Relaxed crystal structures

Bi2MgTiO6 (P21/c), relaxed in r2SCAN+rVV10:
{"group": "P2_1/n", "cell": {"a": 5.427, "b": 5.649, "c": 7.789, "beta": 90.29}, "sites": [["Bi", "4e", 0.9919, 0.0471, 0.251], ["Mg", "2b", 0.5, 0, 0], ["Ti", "2c", 0, 0.5, 0], ["O", "4e", 0.0965, 0.4718, 0.2437], ["O", "4e", 0.7025, 0.3099, 0.0453], ["O", "4e", 0.1856, 0.2074, 0.9516]]}

Bi2MgTiO6 (Pc), relaxed in r2SCAN+rVV10:
{"group": "Pn", "cell": {"a": 5.444, "b": 5.624, "c": 7.998, "beta": 90.5}, "sites": [["Bi", "2a", 0.992, 0.7922, 0.286], ["Bi", "2a", -0.0141, 0.6867, 0.794], ["Mg", "2a", 0.4904, 0.7507, 0.0131], ["Ti", "2a", -0.009, 0.2407, 0.0161], ["O", "2a", 0.0625, 0.2362, 0.2462], ["O", "2a", 0.9029, 0.2908, 0.7584], ["O", "2a", 0.6947, 0.0676, 0.0185], ["O", "2a", 0.2796, 0.4567, 0.9511], ["O", "2a", 0.1948, 0.9761, 0.9604], ["O", "2a", 0.8157, 0.5618, 0.0276]]}
